Relaxed structures: P2/c Lu2WO6(001) on R-3c InF3(10-14)

1 cell of Lu2WO6(001) on 1 of InF3(10-14), with [010] along [1-210]; the film is strained by +2.9% and −2.4% in the plane and +0.1% along its normal. The learned potential PET-MAD placed the film on the substrate, for up to three pairs of terminations. DFT then relaxed up to 6 Å on each side of the interface, with the rest of the substrate held and the rest of the film rigid, and the same atoms of each slab alone.

The interface (42 F, 14 In, 16 Lu, 48 O and 8 W atoms), relaxed in r2SCAN+rVV10:
128
Lattice="5.0827 0 0 0 7.6715 0 0 0 53.76" pbc="T T F"
F 1.116 3.408 6.502
F 3.954 7.295 6.539
In 0.065 2.79 8.006
In 5.019 6.635 8.017
F 0.828 0.858 8.136
F 4.273 4.696 8.111
F 3.441 2.084 8.924
F 1.65 5.92 8.923
F 0.933 3.143 9.861
F 4.158 6.971 9.876
In 2.567 2.33 10.829
F 3.331 4.262 10.847
In 2.513 6.166 10.832
F 1.75 0.426 10.853
F 4.245 1.588 11.774
F 0.838 5.421 11.774
F 1.673 2.641 12.687
F 3.409 6.476 12.687
In 0 1.873 13.655
F 4.277 3.791 13.655
In 0 5.709 13.655
F 0.805 7.627 13.655
F 3.409 1.105 14.623
F 1.673 4.941 14.623
F 0.868 2.172 15.522
F 4.215 6.008 15.522
In 2.541 1.405 16.49
F 3.347 3.323 16.49
In 2.541 5.24 16.49
F 1.736 7.158 16.49
F 4.215 0.637 17.458
F 0.868 4.473 17.458
F 1.673 1.704 18.356
F 3.409 5.54 18.356
In 0 0.936 19.324
F 4.277 2.854 19.324
In 0 4.772 19.324
F 0.805 6.69 19.324
F 3.409 0.169 20.293
F 1.673 4.004 20.293
F 0.877 1.242 21.181
F 4.222 5.066 21.185
F 3.306 2.394 22.107
In 2.543 0.468 22.154
In 2.547 4.309 22.151
F 1.762 6.226 22.163
F 4.278 7.485 23.094
F 0.918 3.689 23.279
F 1.686 0.731 24.03
F 3.464 4.655 23.976
F 4.188 2.114 24.787
In 4.988 0.23 25.002
In 5.057 3.982 25.106
F 0.877 5.873 25.273
F 3.389 6.693 25.544
F 1.608 2.802 25.885
O 0.435 0.292 26.966
O 4.036 3.928 26.954
Lu 2.115 6.74 27.146
O 3.002 1.239 27.441
O 1.603 4.673 27.583
W 2.558 3.001 27.668
O 3.59 6.396 28.711
O 1.069 2.546 28.82
Lu 4.729 0.774 28.892
Lu 5.029 4.742 28.978
O 3.547 3.089 29.272
O 1.084 6.783 29.257
O 3.025 0.559 30.406
W 2.531 6.461 30.468
O 1.447 4.704 30.589
Lu 2.089 2.628 30.86
O 3.965 5.351 30.917
O 0.455 1.235 31.131
O 1.967 6.634 32.229
O 3.549 2.504 32.416
Lu 0.301 5.242 32.522
O 0.988 3.158 32.777
W 5.002 1.439 32.891
O 4.477 7.363 32.919
O 1.351 1.095 34.148
O 3.939 4.872 34.072
Lu 2.54 3.199 34.358
Lu 2.804 7.034 34.358
O 3.936 1.524 34.643
O 1.353 5.302 34.569
W 5.003 4.963 35.824
O 4.474 6.707 35.799
O 0.994 3.237 35.944
Lu 0.301 1.158 36.191
O 3.556 3.891 36.297
O 1.964 7.434 36.49
O 0.468 5.164 37.597
O 3.965 1.032 37.79
Lu 2.133 3.769 37.894
O 1.441 1.684 38.149
O 3.038 5.893 38.289
W 2.512 7.639 38.263
O 3.578 3.401 39.442
O 1.081 7.296 39.52
Lu 4.973 1.726 39.732
Lu 4.71 5.561 39.727
O 1.081 3.83 39.938
O 3.578 0.053 40.016
W 2.511 3.492 41.196
O 3.04 5.236 41.168
O 1.44 1.769 41.316
Lu 2.128 7.356 41.563
O 3.961 2.423 41.669
O 0.469 5.957 41.861
O 1.972 3.71 42.944
Lu 0.359 2.301 43.248
O 3.519 7.218 43.209
O 0.955 0.193 43.55
W 4.956 6.132 43.616
O 4.481 4.363 43.716
O 3.953 1.832 44.828
O 1.301 5.805 44.892
Lu 2.436 0.152 45.235
O 1.385 2.304 45.287
Lu 2.759 4.163 45.305
O 3.962 6.208 45.401
W 4.892 1.807 46.427
O 0.858 0.266 46.83
Lu 0.372 5.722 46.947
O 4.692 3.529 46.959
O 3.503 0.963 47.157
O 2.197 4.913 47.152

The strained slab of P2/c Lu2WO6(001) alone (16 Lu, 48 O and 8 W atoms), relaxed in r2SCAN+rVV10:
72
Lattice="5.0827 0 0 0 7.6715 0 0 0 33.6" pbc="T T F"
O 0.321 0.084 6.746
O 4.039 3.963 6.743
Lu 2.088 6.889 6.948
O 2.9 1.383 7.015
O 1.605 4.697 7.114
W 2.651 3.13 7.481
O 3.595 6.42 8.462
Lu 4.782 0.781 8.577
O 1.061 2.639 8.597
Lu 0.016 4.791 8.654
O 1.145 6.8 8.972
O 3.568 3.152 9.078
O 3.043 0.594 10.128
W 2.581 6.483 10.232
O 1.499 4.75 10.321
Lu 2.086 2.642 10.622
O 4.029 5.404 10.652
O 0.485 1.234 10.898
O 1.992 6.658 11.985
O 3.575 2.527 12.172
Lu 0.327 5.266 12.278
O 1.013 3.182 12.533
W 5.027 1.462 12.647
O 4.503 7.387 12.675
O 3.965 4.896 13.828
O 1.377 1.119 13.903
Lu 2.566 3.222 14.114
Lu 2.83 7.058 14.114
O 1.379 5.325 14.325
O 3.962 1.547 14.399
W 5.029 4.987 15.58
O 4.499 6.73 15.555
O 1.02 3.261 15.7
Lu 0.327 1.182 15.947
O 3.581 3.914 16.053
O 1.99 7.458 16.246
O 0.493 5.188 17.354
O 3.991 1.056 17.546
Lu 2.159 3.792 17.65
O 1.467 1.708 17.905
O 3.064 5.916 18.045
W 2.538 7.662 18.019
O 3.603 3.425 19.198
O 1.107 7.319 19.276
Lu 4.999 1.75 19.488
Lu 4.736 5.585 19.483
O 1.107 3.854 19.694
O 3.603 0.077 19.771
O 3.066 5.259 20.924
W 2.537 3.515 20.952
O 1.465 1.792 21.072
Lu 2.154 7.38 21.319
O 3.987 2.446 21.425
O 0.495 5.981 21.616
O 1.998 3.733 22.7
Lu 0.385 2.325 23.003
O 3.545 7.242 22.965
O 0.981 0.216 23.306
W 4.982 6.156 23.372
O 4.507 4.386 23.471
O 3.978 1.856 24.584
O 1.327 5.828 24.648
Lu 2.462 0.176 24.991
O 1.41 2.328 25.043
Lu 2.785 4.187 25.061
O 3.988 6.231 25.157
W 4.918 1.831 26.183
O 0.883 0.289 26.586
O 4.718 3.553 26.715
Lu 0.398 5.745 26.703
O 3.529 0.987 26.913
O 2.222 4.936 26.908

The interface (42 F, 14 In, 16 Lu, 48 O and 8 W atoms), relaxed in r2SCAN+rVV10:
128
Lattice="5.0827 0 0 0 7.6715 0 0 0 56" pbc="T T F"
F 1.116 3.408 6.919
F 3.954 7.295 6.957
In 0.065 2.79 8.424
In 5.019 6.635 8.434
F 4.273 4.696 8.528
F 0.828 0.858 8.553
F 3.441 2.084 9.342
F 1.65 5.92 9.341
F 0.933 3.143 10.278
F 4.158 6.971 10.293
In 2.567 2.33 11.247
In 2.513 6.166 11.249
F 1.75 0.426 11.27
F 3.331 4.262 11.264
F 4.245 1.588 12.191
F 0.838 5.421 12.191
F 1.673 2.641 13.104
F 3.409 6.476 13.104
In 0 1.873 14.073
F 4.277 3.791 14.073
In 0 5.709 14.073
F 0.805 7.627 14.073
F 3.409 1.105 15.041
F 1.673 4.941 15.041
F 0.868 2.172 15.939
F 4.215 6.008 15.939
In 2.541 1.405 16.907
F 3.347 3.323 16.907
In 2.541 5.24 16.907
F 1.736 7.158 16.907
F 4.215 0.637 17.875
F 0.868 4.473 17.875
F 1.673 1.704 18.774
F 3.409 5.54 18.774
In 0 0.936 19.742
F 4.277 2.854 19.742
In 0 4.772 19.742
F 0.805 6.69 19.742
F 3.409 0.169 20.71
F 1.673 4.004 20.71
F 4.124 5.163 21.477
F 0.902 1.227 21.581
F 3.304 2.41 22.539
In 2.568 0.463 22.619
In 2.55 4.328 22.559
F 1.738 6.234 22.577
F 3.981 4.963 23.894
F 3.91 0.013 24.159
F 1.34 0.878 24.215
F 1.431 3.917 24.273
F 4.143 2.554 25.37
In 4.967 4.403 25.564
In 0.005 0.677 25.785
F 0.889 6.298 25.992
F 3.492 5.649 26.337
O 1.479 1.974 26.629
O 3.96 0.718 27.552
F 0.43 4.306 27.606
Lu 2.141 5.616 27.906
W 2.423 1.712 28.137
O 3.036 3.485 28.127
O 1.567 7.621 28.302
O 3.601 5.906 29.394
O 1.059 2.144 29.452
Lu 4.937 7.658 29.635
Lu 4.621 3.752 29.704
O 3.556 1.641 29.913
O 1.079 5.45 29.887
O 2.996 4.09 31.128
W 2.478 5.86 31.141
O 1.377 7.578 31.234
Lu 2.091 1.981 31.474
O 3.899 6.982 31.586
O 0.423 3.375 31.791
O 1.923 5.662 32.894
O 3.505 2.121 33.081
Lu 0.257 7.054 33.187
O 0.944 1.467 33.442
W 4.958 3.186 33.556
O 4.434 4.933 33.584
O 3.895 7.424 34.736
O 1.307 3.53 34.812
Lu 2.497 1.426 35.023
Lu 2.761 5.262 35.023
O 1.309 6.995 35.234
O 3.892 3.101 35.307
O 4.43 5.59 36.463
W 4.96 7.333 36.489
O 0.95 1.388 36.608
Lu 0.257 3.467 36.856
O 3.512 0.734 36.962
O 1.92 4.862 37.154
O 0.424 7.132 38.262
O 3.921 3.592 38.455
Lu 2.089 0.856 38.559
O 1.397 2.941 38.814
W 2.468 4.658 38.928
O 2.994 6.404 38.954
O 3.534 1.224 40.107
O 1.037 5.001 40.185
Lu 4.929 2.898 40.397
Lu 4.666 6.735 40.392
O 1.038 0.795 40.603
O 3.534 4.572 40.68
O 2.996 7.061 41.833
W 2.467 1.133 41.861
O 1.396 2.856 41.981
Lu 2.084 4.94 42.228
O 3.917 2.202 42.334
O 0.425 6.339 42.525
O 1.88 0.933 43.602
O 3.533 5.047 43.829
Lu 0.219 2.362 43.999
O 4.413 0.205 44.263
O 0.971 4.471 44.261
W 4.934 6.123 44.266
O 3.757 2.628 45.423
Lu 2.793 0.667 45.674
O 1.147 6.637 45.695
Lu 2.443 4.225 45.968
O 3.715 6.054 46.042
O 1.206 2.169 46.086
O 4.218 0.755 47.364
O 0.795 4.406 47.367
Lu 0.02 6.39 47.442
W 4.971 2.596 47.522
O 3.51 3.594 47.876
O 0.645 2.162 48.993

The strained slab of P2/c Lu2WO6(001) alone (16 Lu, 48 O and 8 W atoms), relaxed in r2SCAN+rVV10:
72
Lattice="5.0827 0 0 0 7.6715 0 0 0 35.84" pbc="T T F"
O 1.774 2.093 6.676
O 3.985 0.726 7.819
W 2.507 1.698 8.171
Lu 2.346 5.584 8.234
O 3.226 3.559 8.333
O 1.611 7.568 8.363
O 1.16 2.141 9.59
O 3.744 5.932 9.596
Lu 5.019 0.092 9.711
Lu 4.667 3.639 9.988
O 1.224 5.338 9.95
O 3.701 1.688 10.239
O 3.055 4.1 11.369
W 2.547 5.864 11.367
O 1.429 7.515 11.39
Lu 2.161 1.96 11.644
O 3.966 6.931 11.801
O 0.511 3.378 12.02
O 1.974 5.647 13.106
O 3.557 2.106 13.293
Lu 0.309 7.039 13.399
O 0.995 1.452 13.653
W 5.009 3.171 13.768
O 4.485 4.918 13.796
O 3.947 7.409 14.948
O 1.359 3.515 15.024
Lu 2.548 1.411 15.235
Lu 2.812 5.247 15.234
O 1.36 6.979 15.446
O 3.943 3.086 15.519
O 4.481 5.574 16.675
W 5.011 7.318 16.7
O 1.001 1.373 16.82
Lu 0.308 3.451 17.068
O 3.563 0.719 17.173
O 1.972 4.847 17.366
O 0.475 7.117 18.474
O 3.973 3.577 18.666
Lu 2.14 0.841 18.771
O 1.449 2.925 19.025
W 2.519 4.643 19.14
O 3.046 6.389 19.166
O 3.585 1.209 20.319
O 1.089 4.986 20.397
Lu 4.981 2.883 20.609
Lu 4.718 6.72 20.604
O 1.089 0.78 20.814
O 3.585 4.557 20.892
O 3.047 7.046 22.045
W 2.519 1.118 22.073
O 1.447 2.841 22.192
Lu 2.136 4.925 22.439
O 3.969 2.187 22.546
O 0.476 6.324 22.737
O 1.931 0.917 23.814
O 3.585 5.032 24.041
Lu 0.271 2.347 24.211
O 4.464 0.19 24.475
O 1.023 4.456 24.473
W 4.985 6.108 24.477
O 3.809 2.613 25.635
Lu 2.845 0.652 25.886
O 1.198 6.622 25.907
Lu 2.495 4.21 26.179
O 1.257 2.154 26.297
O 3.767 6.039 26.253
O 4.27 0.74 27.576
O 0.847 4.391 27.579
W 5.022 2.581 27.734
Lu 0.071 6.375 27.653
O 3.561 3.579 28.088
O 0.697 2.147 29.205
